Relaxed structures from a DFT study of these cases:
- tetrakis(dimethylamido)hafnium adsorbed on a full inhibitor layer of ethanol (bound by EtOH → C2H5O* + ½ H2; 5.9 per nm²) on bare Mo(110)
- the reaction Hf(NMe2)4 → C8H23HfN4* + H* (by C-H scission; Hf(NMe2)4 = tetrakis(dimethylamido)hafnium) at a full inhibitor layer of ethanol (bound by EtOH → C2H5O* + ½ H2; 5.9 per nm²) on bare Mo(110)
- the reaction [C2H5O]* + Hf(NMe2)4 → NMe2* + [C2H5O]Hf(NMe2)3 (Hf(NMe2)4 = tetrakis(dimethylamido)hafnium) at a full inhibitor layer of ethanol (bound by EtOH → C2H5O* + ½ H2; 5.9 per nm²) on bare Mo(110)
- the reaction Hf(NMe2)4 → Hf(NMe2)3* + NMe2* (Hf(NMe2)4 = tetrakis(dimethylamido)hafnium) at a full inhibitor layer of ethanol (bound by EtOH → C2H5O* + ½ H2; 5.9 per nm²) on bare Mo(110)
- tetrakis(dimethylamido)hafnium adsorbed on a full inhibitor layer of ethanol (bound by EtOH → C2H5O* + ½ H2; 5.9 per nm²), less one molecule per cell, on bare Mo(110)
- the reaction Hf(NMe2)4 → C8H23HfN4* + H* (by C-H scission; Hf(NMe2)4 = tetrakis(dimethylamido)hafnium) at a full inhibitor layer of ethanol (bound by EtOH → C2H5O* + ½ H2; 5.9 per nm²), less one molecule per cell, on bare Mo(110)
- the reaction [C2H5O]* + Hf(NMe2)4 → NMe2* + [C2H5O]Hf(NMe2)3 (Hf(NMe2)4 = tetrakis(dimethylamido)hafnium) at a full inhibitor layer of ethanol (bound by EtOH → C2H5O* + ½ H2; 5.9 per nm²), less one molecule per cell, on bare Mo(110)
- the reaction Hf(NMe2)4 → Hf(NMe2)3* + NMe2* (Hf(NMe2)4 = tetrakis(dimethylamido)hafnium) at a full inhibitor layer of ethanol (bound by EtOH → C2H5O* + ½ H2; 5.9 per nm²), less one molecule per cell, on bare Mo(110)

They can include metastable forms and reference structures, such as a clean host or a free molecule. Learned potentials proposed many of the starting structures, and made any amorphous part.

A slab (C26H69HfMo88N4O9), relaxed in r2SCAN+rVV10 with the first 44 atoms held:
197
Lattice="12.9631 0 0 -6.1003 11.8623 0 0 0 30" pbc="T T F"
Mo 6.482 0 6
Mo 9.15 0.539 6
Mo 11.819 1.078 6
Mo 1.525 1.618 6
Mo 4.194 2.157 6
Mo 6.863 2.696 6
Mo 9.532 3.235 6
Mo -0.762 3.774 6
Mo 1.906 4.314 6
Mo 4.575 4.853 6
Mo 7.244 5.392 6
Mo -3.05 5.931 6
Mo -0.381 6.47 6
Mo 2.288 7.01 6
Mo 4.957 7.549 6
Mo 7.625 8.088 6
Mo -2.669 8.627 6
Mo 0 9.166 6
Mo 2.669 9.706 6
Mo 5.338 10.245 6
Mo -4.957 10.784 6
Mo -2.288 11.323 6
Mo 0 0 8.223
Mo 2.669 0.539 8.223
Mo 5.338 1.078 8.223
Mo 8.007 1.618 8.223
Mo 10.676 2.157 8.223
Mo 0.381 2.696 8.223
Mo 3.05 3.235 8.223
Mo 5.719 3.774 8.223
Mo 8.388 4.314 8.223
Mo -1.906 4.853 8.223
Mo 0.763 5.392 8.223
Mo 3.431 5.931 8.223
Mo 6.1 6.47 8.223
Mo 8.769 7.01 8.223
Mo -1.525 7.549 8.223
Mo 1.144 8.088 8.223
Mo 3.813 8.627 8.223
Mo 6.482 9.166 8.223
Mo -3.813 9.706 8.223
Mo -1.144 10.245 8.223
Mo 1.525 10.784 8.223
Mo 4.194 11.323 8.223
Mo 11.833 1.055 10.45
Mo 9.542 3.217 10.424
Mo -0.748 3.785 10.432
Mo -0.387 6.489 10.438
Mo -2.689 8.627 10.428
Mo 2.675 9.712 10.423
Mo -4.956 10.775 10.445
Mo 6.486 0.007 10.462
Mo 9.146 0.536 10.452
Mo 1.526 1.611 10.455
Mo 4.193 2.161 10.457
Mo 6.869 2.71 10.456
Mo 1.898 4.314 10.488
Mo 4.571 4.857 10.451
Mo 7.256 5.407 10.484
Mo 9.896 5.934 10.453
Mo 2.266 6.989 10.475
Mo 4.942 7.528 10.489
Mo 7.606 8.072 10.528
Mo 0.003 9.169 10.467
Mo 5.331 10.231 10.478
Mo -2.277 11.337 10.451
Mo -1.947 4.899 12.49
Mo 0.009 0.055 12.608
Mo 2.587 0.512 12.639
Mo 5.459 1.035 12.643
Mo 7.996 1.649 12.591
Mo 10.637 2.246 12.572
Mo 3.158 3.14 12.574
Mo 5.73 3.725 12.561
Mo -1.519 7.521 12.638
Mo 1.231 8.105 12.564
Mo 3.765 8.48 12.61
Mo -3.761 9.765 12.563
Mo -1.19 10.191 12.555
Mo 1.607 10.818 12.646
Mo 4.148 11.252 12.594
Mo 0.229 2.744 12.673
Mo 8.376 4.358 12.691
Mo 0.702 5.362 12.719
Mo 6.013 6.416 12.734
Mo 8.874 7.089 12.713
Mo 6.504 9.227 12.71
Mo 3.465 5.774 12.79
H 0.824 1.211 13.772
O -0.106 11.278 14.044
O 9.095 2.618 14.136
O 7.768 5.916 14.113
O 0.136 7.076 14.095
O 5.361 8.084 14.079
O 8.301 8.774 14.234
O 5.691 11.028 14.169
O 3.246 1.745 14.266
O 0.499 4.045 14.396
H 2.761 4.92 14.426
H -1.504 4.12 14.889
H 5.858 4.429 14.981
C 3.477 5.718 14.951
H -3.045 9.786 15.009
H 11.392 0.896 15.153
H 4.6 3.211 15.187
H 2.808 6.487 15.335
H 1.263 8.258 15.336
C -4.086 9.565 15.297
H -4.617 10.517 15.298
H 9.257 1.058 15.427
H 1.499 1.793 15.351
C -0.509 4.227 15.369
C 0.484 7.491 15.425
H 3.649 9.451 15.367
C 5.387 11.696 15.399
C 2.565 1.959 15.507
C 9.122 2.139 15.481
C 7.927 6.027 15.529
H -2.91 6.247 15.474
C 5.376 8.169 15.513
H -1.271 8.696 15.488
C -0.271 11.431 15.46
H 5.584 0.618 15.644
H 6.997 2.146 15.668
C 5.078 4.063 15.683
H 9.517 4.59 15.691
H 4.407 11.342 15.733
H 2.678 3.011 15.793
H -0.45 5.244 15.766
H 7.736 7.066 15.779
H 6.25 8.765 15.776
H -1.135 10.837 15.77
H 0.93 6.64 15.948
H 5.51 7.154 15.889
H 1.831 11.588 15.852
H 10.004 2.562 15.977
N 4.156 5.117 16.031
H 7.163 5.412 16.01
C 9.308 5.62 15.97
H -0.565 2.217 16.129
C 4.114 8.777 16.096
H 1.186 9.975 16.112
C 7.867 2.462 16.248
C -0.725 8.019 16.153
C 0.968 11.035 16.223
H 3.044 0.018 16.302
H 0.493 0.091 16.258
H 7.778 3.528 16.446
H -1.395 7.209 16.436
H 3.376 8.018 16.361
C -0.398 3.226 16.499
C 6.388 11.523 16.517
C 3.066 1.063 16.615
H 5.585 3.686 16.578
H -3.481 8.056 16.741
C -4.07 8.969 16.689
H 6.527 10.479 16.794
H 4.082 1.32 16.918
H 0.597 3.252 16.949
H 4.346 9.345 17.001
H 9.403 5.72 17.056
H -0.439 8.563 17.056
H 7.897 8.773 17.082
H 7.868 1.932 17.205
H -1.137 3.446 17.275
H -3.6 9.705 17.35
H 0.835 11.255 17.286
H 12.113 0.19 17.399
H 2.419 1.176 17.489
H 6.728 6.97 17.587
H 0.869 4.888 18.092
Hf 3.834 5.339 18.075
H 0.134 6.486 18.083
H 1.581 8.471 18.526
C 0.878 5.86 18.591
N 2.2 6.449 18.554
C 6.563 7.005 18.66
H 5.845 3.32 18.793
H 4.969 1.791 18.976
N 3.76 3.534 19.043
N 5.348 6.318 19.007
H 6.531 8.065 18.963
C 2.204 7.783 19.119
H 3.217 8.188 19.139
H 7.444 6.56 19.152
C 5.006 2.841 19.308
H 2.544 1.888 19.579
H 1.733 3.459 19.603
H 0.526 5.709 19.624
C 2.68 2.956 19.809
H 1.809 7.79 20.146
H 5.246 2.835 20.383
C 5.147 6.317 20.449
H 4.218 5.803 20.72
H 5.081 7.342 20.846
H 2.865 3.025 20.893
H 5.969 5.809 20.974

A slab (C18H45Mo88O9), relaxed in r2SCAN+rVV10 with the first 44 atoms held:
160
Lattice="12.9631 0 0 -6.1003 11.8623 0 0 0 25" pbc="T T F"
Mo 6.482 0 6
Mo 9.15 0.539 6
Mo 11.819 1.078 6
Mo 1.525 1.618 6
Mo 4.194 2.157 6
Mo 6.863 2.696 6
Mo 9.532 3.235 6
Mo -0.762 3.774 6
Mo 1.906 4.314 6
Mo 4.575 4.853 6
Mo 7.244 5.392 6
Mo -3.05 5.931 6
Mo -0.381 6.47 6
Mo 2.288 7.01 6
Mo 4.957 7.549 6
Mo 7.625 8.088 6
Mo -2.669 8.627 6
Mo 0 9.166 6
Mo 2.669 9.706 6
Mo 5.338 10.245 6
Mo -4.957 10.784 6
Mo -2.288 11.323 6
Mo 0 0 8.223
Mo 2.669 0.539 8.223
Mo 5.338 1.078 8.223
Mo 8.007 1.618 8.223
Mo 10.676 2.157 8.223
Mo 0.381 2.696 8.223
Mo 3.05 3.235 8.223
Mo 5.719 3.774 8.223
Mo 8.388 4.314 8.223
Mo -1.906 4.853 8.223
Mo 0.763 5.392 8.223
Mo 3.431 5.931 8.223
Mo 6.1 6.47 8.223
Mo 8.769 7.01 8.223
Mo -1.525 7.549 8.223
Mo 1.144 8.088 8.223
Mo 3.813 8.627 8.223
Mo 6.482 9.166 8.223
Mo -3.813 9.706 8.223
Mo -1.144 10.245 8.223
Mo 1.525 10.784 8.223
Mo 4.194 11.323 8.223
Mo 6.87 2.691 10.448
Mo 9.538 3.212 10.428
Mo 1.895 4.298 10.445
Mo 4.571 4.862 10.428
Mo -2.691 8.624 10.425
Mo 2.669 9.706 10.432
Mo 9.15 0.535 10.453
Mo 11.83 1.063 10.456
Mo 1.527 1.604 10.456
Mo 4.193 2.16 10.455
Mo -0.742 3.777 10.458
Mo 7.258 5.405 10.483
Mo 9.909 5.93 10.456
Mo -0.382 6.486 10.456
Mo 2.257 7 10.461
Mo 4.96 7.554 10.481
Mo 7.61 8.07 10.536
Mo -0.004 9.166 10.474
Mo 5.33 10.237 10.488
Mo -4.965 10.774 10.455
Mo -2.271 11.344 10.469
Mo 0.395 11.86 10.454
Mo 5.709 3.783 12.538
Mo -1.964 4.877 12.496
Mo 0.034 0.082 12.626
Mo 2.56 0.496 12.63
Mo 7.962 1.669 12.592
Mo 10.631 2.24 12.594
Mo 3.129 3.187 12.567
Mo 3.417 5.792 12.553
Mo 1.227 8.081 12.573
Mo 3.77 8.488 12.625
Mo -3.761 9.761 12.576
Mo -1.192 10.178 12.57
Mo 1.571 10.847 12.63
Mo 4.134 11.241 12.582
Mo 5.419 1.103 12.721
Mo 0.268 2.693 12.666
Mo 8.357 4.36 12.668
Mo 8.875 7.093 12.721
Mo -1.52 7.532 12.66
Mo 0.79 5.303 12.763
Mo 5.978 6.402 12.751
Mo 6.497 9.214 12.75
O 3.632 1.628 14.093
O 7.739 5.897 14.072
O 0.138 6.953 14.073
O 5.349 8.044 14.124
O 5.719 11.005 14.131
O -0.134 11.289 14.052
O 9.055 2.564 14.185
O 8.302 8.72 14.225
O 0.525 3.921 14.406
H 11.068 0.717 15.165
H -1.24 3.193 15.188
H -2.978 9.432 15.163
H 2.432 2.801 15.273
H -4.433 10.412 15.344
H 8.997 0.906 15.365
C 3.334 2.189 15.391
C -0.484 3.961 15.407
H -1.001 4.93 15.364
C 0.533 7.109 15.447
C -4.059 9.386 15.358
C 5.371 11.589 15.394
C 8.95 1.992 15.493
H 6.833 2.353 15.54
H 9.497 4.443 15.519
C 7.805 5.782 15.495
H 1.35 7.832 15.465
C -0.279 11.302 15.477
H 4.162 2.859 15.649
H -3.065 6.152 15.595
C 5.278 8.162 15.554
H 3.27 8.918 15.554
H -1.209 10.779 15.727
H 0.457 0.464 15.835
H 5.712 0.482 15.781
H 7.044 5.053 15.792
H 0.949 6.155 15.782
H 3.4 7.166 15.799
H 5.773 9.094 15.831
H 1.036 9.647 15.836
H 4.57 10.984 15.839
C 9.191 5.398 15.946
H 7.542 6.751 15.91
H -1.081 8.451 15.893
H 1.822 11.216 15.928
H 2.567 0.29 16.043
H 5.833 7.332 15.991
C 3.854 8.129 16.04
H 9.832 2.3 16.075
C 7.682 2.369 16.231
C 0.905 10.675 16.166
C -0.604 7.567 16.325
C 6.533 11.759 16.338
H -1.36 6.792 16.443
C 3.102 1.143 16.465
H 7.743 3.358 16.678
C -4.28 8.769 16.724
H 6.942 10.809 16.683
H 0.528 2.716 16.842
C 0.1 3.718 16.785
H -3.772 7.813 16.834
H 4.025 0.782 16.915
H 7.501 1.649 17.034
H 0.888 4.437 17.018
H 9.237 5.337 17.038
H 7.627 8.645 16.968
H 3.822 8.277 17.124
H 12.302 0.462 17.214
H 0.76 10.682 17.25
H 2.487 1.57 17.261
H -0.224 7.828 17.317
H -0.681 3.802 17.546
H -3.851 9.457 17.46

A slab (C26H69HfMo88N4O9), relaxed in r2SCAN+rVV10 with the first 44 atoms held:
197
Lattice="12.9631 0 0 -6.1003 11.8623 0 0 0 30" pbc="T T F"
Mo 6.482 0 6
Mo 9.15 0.539 6
Mo 11.819 1.078 6
Mo 1.525 1.618 6
Mo 4.194 2.157 6
Mo 6.863 2.696 6
Mo 9.532 3.235 6
Mo -0.762 3.774 6
Mo 1.906 4.314 6
Mo 4.575 4.853 6
Mo 7.244 5.392 6
Mo -3.05 5.931 6
Mo -0.381 6.47 6
Mo 2.288 7.01 6
Mo 4.957 7.549 6
Mo 7.625 8.088 6
Mo -2.669 8.627 6
Mo 0 9.166 6
Mo 2.669 9.706 6
Mo 5.338 10.245 6
Mo -4.957 10.784 6
Mo -2.288 11.323 6
Mo 0 0 8.223
Mo 2.669 0.539 8.223
Mo 5.338 1.078 8.223
Mo 8.007 1.618 8.223
Mo 10.676 2.157 8.223
Mo 0.381 2.696 8.223
Mo 3.05 3.235 8.223
Mo 5.719 3.774 8.223
Mo 8.388 4.314 8.223
Mo -1.906 4.853 8.223
Mo 0.763 5.392 8.223
Mo 3.431 5.931 8.223
Mo 6.1 6.47 8.223
Mo 8.769 7.01 8.223
Mo -1.525 7.549 8.223
Mo 1.144 8.088 8.223
Mo 3.813 8.627 8.223
Mo 6.482 9.166 8.223
Mo -3.813 9.706 8.223
Mo -1.144 10.245 8.223
Mo 1.525 10.784 8.223
Mo 4.194 11.323 8.223
Mo 11.83 1.057 10.447
Mo 1.527 1.603 10.445
Mo 6.883 2.694 10.45
Mo 9.536 3.219 10.431
Mo -0.747 3.78 10.447
Mo 1.889 4.301 10.44
Mo 4.584 4.859 10.443
Mo -0.379 6.492 10.44
Mo -2.685 8.634 10.421
Mo 2.675 9.718 10.441
Mo 6.488 0.005 10.466
Mo 9.151 0.537 10.467
Mo 4.193 2.165 10.465
Mo 7.239 5.396 10.513
Mo 9.896 5.937 10.456
Mo 2.269 7.002 10.462
Mo 4.96 7.554 10.493
Mo 7.593 8.068 10.547
Mo 0.01 9.165 10.469
Mo 5.326 10.238 10.489
Mo -4.961 10.771 10.45
Mo -2.269 11.334 10.459
Mo -1.925 4.9 12.483
Mo 3.364 5.817 12.502
Mo 0.009 0.065 12.61
Mo 2.573 0.497 12.615
Mo 7.971 1.645 12.596
Mo 10.636 2.238 12.578
Mo 0.258 2.704 12.622
Mo 3.07 3.132 12.573
Mo 5.641 3.772 12.621
Mo -1.493 7.53 12.632
Mo 1.221 8.088 12.566
Mo 3.817 8.524 12.616
Mo -3.732 9.773 12.583
Mo -1.188 10.188 12.586
Mo 1.607 10.818 12.642
Mo 4.164 11.274 12.633
Mo 5.463 1.052 12.662
Mo 8.403 4.368 12.692
Mo 0.744 5.32 12.742
Mo 8.871 7.068 12.685
Mo 6.509 9.159 12.701
Mo 6.095 6.345 12.926
O 9.064 2.655 14.147
O 0.104 7.073 14.122
O 5.313 8.066 14.145
O -0.205 11.293 14.128
O 3.315 1.702 14.248
O 7.923 5.932 14.214
O 8.193 8.867 14.186
O 5.698 11.214 14.287
O 0.57 3.947 14.389
N 5.249 4.96 14.475
H 3.438 6.124 14.558
H -1.37 3.568 14.943
H 6.914 3.814 15.072
H 3.277 4.412 15.121
C 3.959 5.269 15.055
H 11.402 1.13 15.248
H 0.907 8.592 15.237
H 9.379 0.3 15.342
H 1.581 1.995 15.297
C 5.882 4.025 15.339
C -0.477 4.08 15.337
H -2.624 6.475 15.34
H -2.483 9.66 15.306
H -4.87 10.548 15.339
C 12.004 0.225 15.401
H 0.084 0.559 15.392
C 2.547 1.506 15.438
H -0.735 5.137 15.428
C 0.245 7.732 15.39
H 5.311 3.099 15.474
C -4.613 9.491 15.466
H 3.447 9.488 15.474
H -1.659 11.614 15.532
C -0.571 11.659 15.46
H 2.361 0.429 15.55
H 5.812 0.85 15.59
H 7.732 0.808 15.639
C 9.114 2.426 15.556
H 9.909 4.793 15.605
C 8.23 6.123 15.599
C 5.205 8.259 15.563
H 3.1 7.785 15.749
H -0.739 8.126 15.659
H 5.85 9.091 15.828
C 8.766 1.005 15.908
H 10.122 2.673 15.911
C 9.675 5.812 15.904
H 7.981 7.152 15.853
C 3.794 8.587 15.99
C -3.226 9.356 16.05
H 8.425 3.118 16.057
H 4.117 5.646 16.091
H 1.567 6.187 16.107
H 5.576 7.353 16.059
H 7.576 5.476 16.195
H 7.627 9.053 16.161
H -3.01 8.33 16.348
H 1.123 10.631 16.33
H 5.883 4.513 16.471
C 0.788 6.848 16.495
C 0.069 10.815 16.545
C 3.197 2.014 16.713
H -0.008 2.428 16.664
H 3.325 3.097 16.723
C -0.112 3.513 16.695
H -0.437 9.86 16.664
H 4.62 10.994 16.773
C 5.6 11.468 16.754
H 4.169 1.55 16.884
H -3.138 9.999 16.932
H 8.907 0.823 16.977
H 0.833 3.934 17.048
H 9.878 5.919 16.974
H 0.016 6.231 16.953
H 6.353 10.73 17.038
H 3.768 8.762 17.071
H 1.225 7.475 17.277
H -0.892 3.761 17.422
H 11.71 0.395 17.513
H 0.005 11.35 17.498
H 2.548 1.748 17.552
H 7.097 1.865 17.791
H 8.035 8.017 18.098
H 2.229 5.201 18.327
H 3.503 6.411 18.278
H 5.57 2.533 18.356
H 9.241 3.072 18.449
H 8.331 6.331 18.518
C 6.625 2.384 18.634
Hf 5.875 5.079 18.63
H 5.789 8.999 18.625
C 7.809 7.24 18.841
N 7.268 3.658 18.921
C 3.05 5.635 18.913
N 6.381 7.001 18.955
C 8.658 3.51 19.273
N 4.028 4.628 19.281
C 5.675 8.193 19.364
H 6.636 1.71 19.504
H 2.63 3.066 19.506
H 9.098 4.477 19.521
H 4.61 7.994 19.484
H 2.614 6.134 19.791
H 8.249 7.551 19.8
H 8.781 2.853 20.146
C 3.444 3.558 20.054
H 4.195 2.805 20.3
H 6.056 8.573 20.323
H 3.025 3.933 20.998

A slab (C26H69HfMo88N4O9), relaxed in r2SCAN+rVV10 with the first 44 atoms held:
197
Lattice="12.9631 0 0 -6.1003 11.8623 0 0 0 30" pbc="T T F"
Mo 6.482 0 6
Mo 9.15 0.539 6
Mo 11.819 1.078 6
Mo 1.525 1.618 6
Mo 4.194 2.157 6
Mo 6.863 2.696 6
Mo 9.532 3.235 6
Mo -0.762 3.774 6
Mo 1.906 4.314 6
Mo 4.575 4.853 6
Mo 7.244 5.392 6
Mo -3.05 5.931 6
Mo -0.381 6.47 6
Mo 2.288 7.01 6
Mo 4.957 7.549 6
Mo 7.625 8.088 6
Mo -2.669 8.627 6
Mo 0 9.166 6
Mo 2.669 9.706 6
Mo 5.338 10.245 6
Mo -4.957 10.784 6
Mo -2.288 11.323 6
Mo 0 0 8.223
Mo 2.669 0.539 8.223
Mo 5.338 1.078 8.223
Mo 8.007 1.618 8.223
Mo 10.676 2.157 8.223
Mo 0.381 2.696 8.223
Mo 3.05 3.235 8.223
Mo 5.719 3.774 8.223
Mo 8.388 4.314 8.223
Mo -1.906 4.853 8.223
Mo 0.763 5.392 8.223
Mo 3.431 5.931 8.223
Mo 6.1 6.47 8.223
Mo 8.769 7.01 8.223
Mo -1.525 7.549 8.223
Mo 1.144 8.088 8.223
Mo 3.813 8.627 8.223
Mo 6.482 9.166 8.223
Mo -3.813 9.706 8.223
Mo -1.144 10.245 8.223
Mo 1.525 10.784 8.223
Mo 4.194 11.323 8.223
Mo 1.532 1.61 10.442
Mo 6.87 2.674 10.428
Mo 9.519 3.211 10.449
Mo 1.887 4.307 10.448
Mo 4.592 4.86 10.437
Mo -3.058 5.945 10.445
Mo -0.386 6.499 10.432
Mo -2.682 8.644 10.41
Mo 2.677 9.7 10.417
Mo 6.504 0.017 10.479
Mo 9.158 0.541 10.476
Mo 11.832 1.068 10.466
Mo 4.202 2.17 10.468
Mo -0.756 3.775 10.455
Mo 7.237 5.383 10.494
Mo 2.27 7.01 10.457
Mo 4.968 7.553 10.508
Mo 7.597 8.07 10.532
Mo 0.007 9.17 10.467
Mo 5.32 10.233 10.493
Mo -4.975 10.76 10.464
Mo -2.269 11.331 10.468
Mo -1.941 4.824 12.494
Mo 3.401 5.837 12.488
Mo 0.053 0.097 12.607
Mo 2.605 0.482 12.591
Mo 10.676 2.232 12.641
Mo 3.089 3.161 12.553
Mo 5.667 3.796 12.631
Mo 8.309 4.366 12.594
Mo 8.873 7.07 12.585
Mo -1.501 7.51 12.608
Mo 1.207 8.08 12.564
Mo 3.8 8.508 12.647
Mo -3.748 9.754 12.623
Mo -1.192 10.184 12.58
Mo 1.584 10.804 12.6
Mo 4.154 11.208 12.572
Mo 5.436 1.128 12.705
Mo 8.053 1.697 12.687
Mo 0.294 2.69 12.657
Mo 0.724 5.314 12.714
Mo 6.508 9.172 12.818
Mo 6.079 6.372 12.942
O -0.06 11.298 14.039
O 3.595 1.597 14.146
O 0.038 7.117 14.137
O 5.752 10.983 14.097
O 7.991 5.984 14.18
O 5.321 8.009 14.209
O 0.817 3.935 14.347
O 8.121 9.042 14.311
O 9.421 1.772 14.361
N 5.318 4.87 14.503
H 3.395 5.903 14.51
H 3.34 4.158 14.972
C 3.961 5.062 14.995
H 9.002 3.639 15.122
H 1.208 8.505 15.078
H -2.577 7.071 15.179
H -4.757 10.877 15.206
H 1.953 1.354 15.337
H 12.229 1.419 15.325
H -0.939 3.453 15.291
H 7.065 4.001 15.283
H -2.622 5.31 15.325
C 0.304 7.919 15.297
C 3.033 1.177 15.404
H -0.521 8.632 15.408
C 5.313 11.314 15.433
H 4.252 11.58 15.37
H 3.188 0.098 15.479
C 9.396 2.668 15.458
C -0.056 4.074 15.464
H -0.404 5.107 15.502
C 8.41 6.241 15.537
H -2.576 9.582 15.53
C -4.706 9.822 15.497
C -0.075 11.511 15.458
H 5.894 0.724 15.606
C 6.055 4.235 15.597
C 5.239 7.922 15.644
H 2.06 11.474 15.597
C -3.051 6.239 15.707
H 3.117 7.605 15.73
H 10.422 2.853 15.792
H 7.985 7.203 15.831
H 5.574 3.291 15.868
H 5.508 6.903 15.935
H 3.586 9.295 15.852
H -0.949 11.002 15.877
C 12.174 0.599 16.046
H 3.972 5.408 16.044
C 3.863 8.281 16.145
H 5.997 8.574 16.08
H 5.402 10.421 16.051
C 1.199 11.064 16.131
H 7.981 5.479 16.185
C -3.413 9.548 16.236
H 7.415 9.619 16.168
H 1.294 9.983 16.164
H 0.226 0.317 16.325
H 7.568 1.925 16.329
H 1.292 6.377 16.422
H 6.073 4.87 16.503
C 3.578 1.85 16.648
C 8.596 2.141 16.625
H 3.432 2.928 16.634
C 0.518 7.132 16.566
H -3.418 8.575 16.727
H 4.635 1.643 16.812
H 0.88 2.632 16.771
C 0.618 3.69 16.761
H -2.813 6.318 16.773
H 11.655 0.946 16.945
H 1.53 4.269 16.918
H -0.394 6.639 16.906
H 9.043 1.233 17.03
H -3.26 10.313 17.004
H 3.845 8.193 17.236
H 1.218 11.438 17.158
H 8.575 2.892 17.418
H 0.852 7.812 17.355
H 3.028 1.455 17.508
H -0.055 3.883 17.603
H 2.616 5.938 18.168
H 6.625 10.666 18.206
H 9.045 4.843 18.336
H 3.932 4.825 18.556
H 5.068 9.954 18.642
H 6.834 3.597 18.702
C 3.295 5.612 18.969
C 6.073 10.167 19.016
H 9.232 6.426 19.09
H -4.236 9.592 19.061
C 8.805 5.431 19.234
H 2.623 8.228 19.162
N 6.736 8.953 19.43
N 7.381 5.512 19.451
N 4.088 6.715 19.455
C 6.774 4.202 19.618
Hf 6.08 7.049 19.556
H 2.673 5.17 19.762
H 5.985 10.889 19.842
H 5.713 4.297 19.881
C 8.097 9.2 19.872
C 3.263 7.802 19.951
H 9.32 4.957 20.083
H 8.559 8.276 20.239
H 3.886 8.613 20.35
H 7.25 3.64 20.433
H -4.836 9.918 20.704
H 2.609 7.473 20.77
